Relaxed structures: Pnma TiSi(210) on Ia-3 In2O3(100)

2 cells of TiSi(210) on 1 of In2O3(100), with [1-20] along [001]; the film is strained by +4.2% and +1.8% in the plane and −0.9% along its normal. The learned potential PET-MAD placed the film on the substrate, for up to three pairs of terminations. DFT then relaxed up to 6 Å on each side of the interface, with the rest of the substrate held and the rest of the film rigid, and the same atoms of each slab alone.

The interface (64 In, 96 O, 40 Si and 40 Ti atoms), relaxed in r2SCAN+rVV10:
240
Lattice="10.1503 0 0 0 10.1503 0 0 0 48" pbc="T T F"
O 9.063 6.175 7.287
In 9.81 7.582 8.495
In 8.007 5.124 8.704
In 4.911 7.549 8.813
O 1.586 8.314 8.939
In 2.464 0.05 9.028
O 6.762 7.004 9.047
O 3.758 1.6 9.392
O 9.254 3.575 9.502
O 6.848 0.972 9.586
O 3.711 6.112 9.593
O 8.887 9.05 9.584
O 6.502 4.15 9.776
O 4.014 9.008 9.894
O 1.096 1.173 10.037
O 9.12 6.37 10.166
In 7.719 2.528 10.613
In 5.231 0.528 10.728
In 2.558 7.486 10.841
In 5.186 5.231 10.926
In 7.685 7.775 10.89
In 2.567 2.405 10.958
In 10.044 4.728 11.038
In 10.078 9.917 11.012
O 3.969 3.799 11.83
O 1.167 6.225 11.849
O 6.163 8.992 11.808
O 9.011 1.278 11.901
O 6.661 6.248 12.146
O 1.588 8.976 12.093
O 3.58 1.018 12.208
O 1.238 3.496 12.201
O 6.303 1.668 12.269
O 8.538 3.937 12.272
O 3.912 6.586 12.294
O 8.939 8.676 12.426
In 7.537 0.091 13.071
In 2.576 5.068 13.08
In 4.767 2.494 13.429
In 9.784 2.545 13.427
In 0.34 7.61 13.409
In 5.429 7.638 13.377
In 7.593 5.089 13.745
In 2.547 10.12 13.734
O 1.201 1.568 14.507
O 6.276 3.507 14.507
O 8.949 6.643 14.507
O 3.874 8.582 14.507
O 8.582 1.111 14.597
O 3.507 3.964 14.597
O 1.568 6.186 14.597
O 6.643 9.04 14.597
O 3.964 1.201 14.965
O 9.04 3.874 14.965
O 6.186 6.276 14.965
O 1.111 8.949 14.965
In 0 0.34 15.934
In 2.538 2.538 15.934
In 7.613 2.538 15.934
In 5.075 4.735 15.934
In 0 5.415 15.934
In 2.538 7.613 15.934
In 7.613 7.613 15.934
In 5.075 9.81 15.934
O 6.186 1.201 16.904
O 1.111 3.874 16.904
O 3.964 6.276 16.904
O 9.04 8.949 16.904
O 1.568 1.111 17.271
O 6.643 3.964 17.271
O 8.582 6.186 17.271
O 3.507 9.04 17.271
O 8.949 1.568 17.361
O 3.874 3.507 17.361
O 1.201 6.643 17.361
O 6.276 8.582 17.361
In 7.613 0 18.131
In 2.538 5.075 18.131
In 0.34 2.538 18.472
In 5.415 2.538 18.472
In 4.735 7.613 18.472
In 9.81 7.613 18.472
In 2.538 0 18.812
In 7.613 5.075 18.812
O 3.874 1.568 19.582
O 8.949 3.507 19.582
O 6.276 6.643 19.582
O 1.201 8.582 19.582
O 6.643 1.111 19.673
O 1.568 3.964 19.673
O 3.507 6.186 19.673
O 8.582 9.04 19.673
O 1.111 1.201 20.04
O 6.186 3.874 20.04
O 9.04 6.276 20.04
O 3.964 8.949 20.04
In 5.075 0.34 21.009
In 2.538 2.538 21.009
In 7.613 2.538 21.009
In 0 4.735 21.009
In 5.075 5.415 21.009
In 2.538 7.613 21.009
In 7.613 7.613 21.009
In 0 9.81 21.009
O 9.04 1.201 21.979
O 3.964 3.874 21.979
O 1.111 6.276 21.979
O 6.186 8.949 21.979
O 3.507 1.111 22.346
O 8.582 3.964 22.346
O 6.643 6.186 22.346
O 1.568 9.04 22.346
O 6.276 1.568 22.436
O 1.201 3.507 22.436
O 3.874 6.643 22.436
O 8.949 8.582 22.436
In 2.538 5.085 23.198
In 7.57 10.132 23.159
In 4.72 2.538 23.506
In 9.823 2.543 23.51
In 0.355 7.626 23.549
In 5.395 7.616 23.559
In 7.663 5.122 23.87
In 2.572 10.115 23.897
O 6.28 3.561 24.513
O 8.542 1.118 24.601
O 3.481 3.922 24.677
O 1.173 1.513 24.765
O 1.592 6.26 24.759
O 8.953 6.708 24.819
O 3.868 8.549 24.798
O 6.559 9.063 24.801
O 3.955 1.167 25.136
O 9.116 3.921 25.092
O 6.237 6.318 25.121
O 1.177 8.928 25.177
In 9.997 0.205 25.902
In 7.575 2.532 25.887
In 2.522 2.528 26.034
In 5.1 4.755 25.985
In 0.095 5.503 26.034
In 7.509 7.682 26.144
In 5.014 9.79 26.165
In 2.561 7.612 26.256
O 3.817 6.116 26.918
O 6.349 0.978 27.038
O 1.294 4.062 26.99
O 8.871 8.978 26.955
O 9.044 1.611 27.14
O 6.709 3.929 27.224
O 3.979 3.323 27.267
O 3.507 9.221 27.688
O 1.159 6.839 27.821
O 6.365 8.166 27.983
O 1.535 1.562 28.234
In 10.048 3.079 28.167
In 5.576 2.528 28.295
In 2.92 4.875 28.345
In 7.914 0.09 28.367
Ti 3.443 9.282 29.487
Ti 1.066 6.806 29.645
O 0.05 5.136 29.773
Ti 6.284 7.981 29.781
Ti 1.489 1.549 30.025
Si 4.073 1.68 30.284
Si 8.931 7.933 30.268
Si 8.957 2.548 30.36
Si 3.818 6.85 30.359
Si 5.826 5.443 30.708
Si 0.795 9.247 30.719
Ti 6.452 2.961 30.787
Si 5.766 0.145 30.95
Si 0.86 4.071 30.921
Ti 8.549 5.41 30.859
Ti 8.438 0.195 31.047
Ti 3.466 4.16 31.006
Si 6.889 6.778 32.545
Si 1.88 7.742 32.45
Si 1.873 2.614 32.625
Si 6.907 1.572 32.733
Ti 9.364 2.834 32.833
Ti 9.377 7.864 32.805
Ti 4.278 1.533 32.867
Ti 4.258 6.572 32.87
Ti 6.257 4.11 33.238
Ti 1.198 5.29 33.236
Ti 1.211 0.184 33.28
Si 3.64 9.195 33.309
Ti 6.289 9.166 33.302
Si 8.667 5.288 33.414
Si 8.72 0.156 33.465
Si 3.594 4.146 33.465
Si 9.719 1.622 35.072
Si 4.638 2.708 35.076
Si 9.715 6.695 35.057
Si 4.616 7.818 35.062
Ti 7.041 1.544 35.205
Ti 1.967 2.791 35.206
Ti 7.041 6.619 35.205
Ti 1.967 7.866 35.206
Ti 4.031 0.251 35.674
Ti 9.105 4.085 35.674
Ti 4.031 5.326 35.674
Ti 9.105 9.16 35.674
Si 1.366 0.181 35.821
Si 6.441 4.157 35.82
Si 1.366 5.256 35.821
Si 6.441 9.232 35.82
Si 2.332 1.651 37.439
Si 7.408 2.686 37.437
Si 2.332 6.726 37.439
Si 7.408 7.761 37.437
Ti 9.823 1.519 37.62
Ti 4.748 2.813 37.619
Ti 9.823 6.594 37.62
Ti 4.748 7.888 37.619
Ti 6.796 0.239 38.097
Ti 1.721 4.096 38.097
Ti 6.796 5.315 38.097
Ti 1.721 9.171 38.097
Si 4.135 0.231 38.198
Si 9.209 4.105 38.197
Si 4.135 5.306 38.198
Si 9.209 9.18 38.197
Ti 2.407 1.561 39.926
Ti 7.482 2.777 39.925
Ti 2.407 6.636 39.926
Ti 7.482 7.852 39.925
Si 5.094 1.572 40.059
Si 0.017 2.764 40.056
Si 5.094 6.647 40.059
Si 0.017 7.839 40.056
Ti 9.524 0.278 40.315
Ti 4.45 4.057 40.316
Ti 9.524 5.353 40.315
Ti 4.45 9.132 40.316
Si 6.925 0.151 40.724
Si 1.854 4.186 40.722
Si 6.925 5.227 40.724
Si 1.854 9.261 40.722

The strained slab of Pnma TiSi(210) alone (40 Si and 40 Ti atoms), relaxed in r2SCAN+rVV10:
80
Lattice="10.1503 0 0 0 10.1503 0 0 0 24" pbc="T T F"
Si 4.046 1.639 6.732
Si 9.121 2.639 6.732
Si 4.046 6.714 6.732
Si 9.121 7.714 6.732
Ti 1.442 1.483 7.106
Ti 6.517 2.795 7.106
Ti 1.443 6.559 7.106
Ti 6.517 7.87 7.106
Si 5.88 0.195 7.357
Si 0.805 4.084 7.358
Si 5.88 5.27 7.357
Si 0.805 9.159 7.357
Ti 8.558 0.201 7.507
Ti 3.484 4.077 7.506
Ti 8.558 5.276 7.506
Ti 3.484 9.152 7.506
Si 6.859 1.531 9.222
Si 1.784 2.748 9.223
Si 6.859 6.606 9.222
Si 1.784 7.823 9.223
Ti 4.186 1.52 9.352
Ti 9.261 2.758 9.353
Ti 4.186 6.595 9.352
Ti 9.261 7.833 9.353
Ti 1.177 0.257 9.802
Ti 6.252 4.021 9.801
Ti 1.177 5.332 9.802
Ti 6.252 9.096 9.801
Si 8.663 0.131 10.005
Si 3.588 4.147 10.005
Si 8.663 5.206 10.005
Si 3.588 9.222 10.005
Si 9.651 1.601 11.62
Si 4.577 2.676 11.619
Si 9.651 6.677 11.62
Si 4.577 7.751 11.619
Ti 6.975 1.515 11.765
Ti 1.901 2.761 11.765
Ti 6.975 6.59 11.765
Ti 1.901 7.836 11.765
Ti 3.965 0.222 12.233
Ti 9.039 4.055 12.234
Ti 3.965 5.297 12.233
Ti 9.039 9.13 12.234
Si 1.3 0.151 12.381
Si 6.375 4.128 12.38
Si 1.3 5.227 12.381
Si 6.375 9.203 12.38
Si 2.266 1.621 13.998
Si 7.342 2.656 13.996
Si 2.266 6.696 13.998
Si 7.342 7.731 13.996
Ti 9.757 1.489 14.179
Ti 4.682 2.784 14.179
Ti 9.757 6.564 14.179
Ti 4.682 7.859 14.179
Ti 6.73 0.21 14.657
Ti 1.655 4.066 14.657
Ti 6.73 5.285 14.657
Ti 1.655 9.141 14.657
Si 4.069 0.201 14.758
Si 9.143 4.076 14.756
Si 4.069 5.276 14.758
Si 9.143 9.151 14.756
Ti 2.341 1.532 16.485
Ti 7.416 2.747 16.484
Ti 2.341 6.607 16.485
Ti 7.416 7.822 16.484
Si 5.028 1.543 16.619
Si 10.102 2.734 16.616
Si 5.028 6.618 16.619
Si 10.102 7.81 16.616
Ti 9.458 0.248 16.874
Ti 4.384 4.028 16.876
Ti 9.458 5.323 16.874
Ti 4.384 9.103 16.876
Si 6.859 0.122 17.284
Si 1.788 4.157 17.282
Si 6.859 5.197 17.284
Si 1.788 9.232 17.282

The interface (64 In, 96 O, 40 Si and 40 Ti atoms), relaxed in r2SCAN+rVV10:
240
Lattice="10.1503 0 0 0 10.1503 0 0 0 48" pbc="T T F"
O 6.409 3.886 7.143
O 8.836 6.259 7.142
In 5.575 2.577 8.35
In 7.619 5.078 8.374
In 9.663 7.572 8.351
In 2.544 0 8.903
O 3.721 1.761 9.045
O 1.368 8.387 9.042
O 6.556 1.081 9.409
O 8.963 3.626 9.385
O 6.267 6.527 9.382
O 8.681 9.07 9.405
O 1.162 1.143 9.889
O 3.92 9.009 9.895
O 6.185 3.774 9.992
O 9.039 6.376 9.989
In 7.704 2.471 10.654
In 7.526 7.684 10.652
In 5.189 0.315 10.756
In 2.545 2.448 10.806
In 9.93 4.764 10.837
In 5.3 5.39 10.834
In 2.536 7.704 10.807
In 10.041 9.839 10.756
O 3.901 3.886 11.67
O 1.177 6.267 11.672
O 9.044 1.218 11.756
O 6.186 8.935 11.756
O 1.169 3.529 12.009
O 3.909 6.622 12.01
O 3.561 1.08 12.062
O 1.516 9.072 12.061
O 6.309 1.545 12.213
O 8.54 3.906 12.189
O 6.691 6.246 12.187
O 8.921 8.608 12.213
In 2.538 5.075 12.918
In 7.613 0.001 12.972
In 4.769 2.532 13.275
In 9.796 2.534 13.292
In 0.306 7.62 13.276
In 5.43 7.617 13.291
In 2.538 0 13.636
In 7.613 5.076 13.665
O 1.201 1.568 14.394
O 6.276 3.507 14.394
O 8.949 6.643 14.394
O 3.874 8.582 14.394
O 8.582 1.111 14.484
O 3.507 3.964 14.484
O 1.568 6.186 14.484
O 6.643 9.04 14.484
O 3.964 1.201 14.851
O 9.04 3.874 14.851
O 6.186 6.276 14.851
O 1.111 8.949 14.851
In 0 0.34 15.82
In 2.538 2.538 15.82
In 7.613 2.538 15.82
In 5.075 4.735 15.82
In 0 5.415 15.82
In 2.538 7.613 15.82
In 7.613 7.613 15.82
In 5.075 9.81 15.82
O 6.186 1.201 16.79
O 1.111 3.874 16.79
O 3.964 6.276 16.79
O 9.04 8.949 16.79
O 1.568 1.111 17.157
O 8.949 1.568 17.247
O 3.874 3.507 17.247
O 6.643 3.964 17.157
O 8.582 6.186 17.157
O 1.201 6.643 17.247
O 6.276 8.582 17.247
O 3.507 9.04 17.157
In 7.613 0 18.018
In 2.538 5.075 18.018
In 0.34 2.538 18.358
In 5.415 2.538 18.358
In 4.735 7.613 18.358
In 9.81 7.613 18.358
In 2.538 0 18.698
In 7.613 5.075 18.698
O 3.874 1.568 19.469
O 8.949 3.507 19.469
O 6.276 6.643 19.469
O 1.201 8.582 19.469
O 6.643 1.111 19.559
O 1.568 3.964 19.559
O 3.507 6.186 19.559
O 8.582 9.04 19.559
O 1.111 1.201 19.926
O 6.186 3.874 19.926
O 9.04 6.276 19.926
O 3.964 8.949 19.926
In 5.075 0.34 20.896
In 2.538 2.538 20.896
In 7.613 2.538 20.896
In 0 4.735 20.896
In 5.075 5.415 20.896
In 2.538 7.613 20.896
In 7.613 7.613 20.896
In 0 9.81 20.896
O 9.04 1.201 21.865
O 3.964 3.874 21.865
O 1.111 6.276 21.865
O 6.186 8.949 21.865
O 3.507 1.111 22.232
O 8.582 3.964 22.232
O 6.643 6.186 22.232
O 1.568 9.04 22.232
O 6.276 1.568 22.322
O 1.201 3.507 22.322
O 3.874 6.643 22.322
O 8.949 8.582 22.322
In 7.611 0.005 23.049
In 2.533 5.06 23.038
In 4.721 2.514 23.436
In 9.841 2.517 23.429
In 0.344 7.611 23.413
In 5.376 7.628 23.444
In 2.539 0.001 23.785
In 7.6 5.058 23.784
O 1.238 1.568 24.533
O 8.63 1.074 24.571
O 3.453 3.917 24.552
O 1.594 6.186 24.566
O 6.58 9.069 24.551
O 6.241 3.521 24.67
O 8.979 6.602 24.659
O 3.839 8.563 24.733
O 3.994 1.155 25.001
O 8.992 3.869 25.041
O 6.208 6.262 25.024
O 1.095 8.941 24.978
In 4.887 4.822 25.844
In 7.671 7.779 25.819
In 7.574 2.375 25.865
In 0.143 5.324 25.888
In 0.039 0.339 25.994
In 2.386 7.618 26.021
In 2.626 2.453 26.061
In 5.071 9.801 26.059
O 6.305 1.089 26.881
O 8.953 9.031 26.871
O 1.137 3.814 26.959
O 3.904 6.433 26.952
O 1.552 1.069 27.29
O 8.909 1.678 27.339
O 3.932 3.661 27.254
O 1.116 6.55 27.313
O 6.294 8.395 27.255
O 3.824 9.295 27.941
In 2.527 5.091 28.103
In 7.644 10.145 28.102
In 0.384 2.404 28.419
In 5.04 7.322 28.515
Ti 3.668 9.883 29.615
O 2.749 1.402 29.941
O 4.582 3.178 30.044
Si 6.878 5.047 30.299
Si 1.394 8.851 30.303
Si 1.561 4.14 30.429
Si 6.422 10.111 30.417
Ti 4.184 5.095 30.639
Ti 9.162 3.825 30.707
Ti 9.014 8.964 30.69
Ti 0.986 1.219 31.043
Si 8.531 6.495 31.02
Si 3.339 7.614 31.045
Si 8.457 1.371 31.075
Si 3.43 2.466 31.062
Ti 6.148 2.668 31.099
Ti 0.978 6.467 31.134
Ti 6.051 7.6 31.123
Si 4.423 9.112 32.683
Si 9.482 0.028 32.839
Si 9.523 5.101 32.835
Ti 1.837 3.889 32.902
Si 4.469 4.039 32.879
Ti 6.857 5.17 32.95
Ti 6.861 0.085 32.988
Ti 1.726 8.985 32.952
Ti 3.839 1.432 33.402
Ti 8.928 2.628 33.412
Ti 3.825 6.504 33.416
Ti 8.876 7.701 33.417
Si 1.179 1.443 33.567
Si 6.26 2.54 33.605
Si 1.158 6.534 33.615
Si 6.208 7.632 33.602
Si 7.257 3.998 35.22
Si 2.186 5.068 35.21
Si 7.247 9.066 35.225
Si 2.184 10.149 35.209
Ti 9.659 0.082 35.364
Ti 4.584 3.91 35.363
Ti 9.659 5.157 35.364
Ti 4.584 8.985 35.363
Ti 6.648 1.376 35.832
Ti 1.573 2.617 35.831
Ti 6.648 6.451 35.832
Ti 1.573 7.692 35.831
Si 3.983 1.448 35.978
Si 9.058 2.547 35.979
Si 3.983 6.523 35.978
Si 9.058 7.622 35.979
Si 10.025 4.017 37.596
Si 4.95 5.052 37.594
Si 10.025 9.092 37.596
Si 4.95 10.127 37.594
Ti 2.29 0.104 37.777
Ti 7.366 3.885 37.778
Ti 2.29 5.179 37.777
Ti 7.366 8.96 37.778
Ti 9.413 1.387 38.255
Ti 4.339 2.606 38.255
Ti 9.413 6.462 38.255
Ti 4.339 7.681 38.255
Si 6.752 1.396 38.355
Si 1.677 2.597 38.356
Si 6.752 6.471 38.355
Si 1.677 7.672 38.356
Ti 5.024 0.068 40.083
Ti 10.099 3.927 40.084
Ti 5.024 5.143 40.083
Ti 10.099 9.002 40.084
Si 7.71 0.055 40.214
Si 2.636 3.938 40.217
Si 7.71 5.13 40.214
Si 2.636 9.013 40.217
Ti 1.992 1.348 40.474
Ti 7.066 2.644 40.473
Ti 1.992 6.423 40.474
Ti 7.066 7.719 40.473
Si 9.546 1.477 40.88
Si 4.468 2.518 40.882
Si 9.546 6.552 40.88
Si 4.468 7.593 40.882
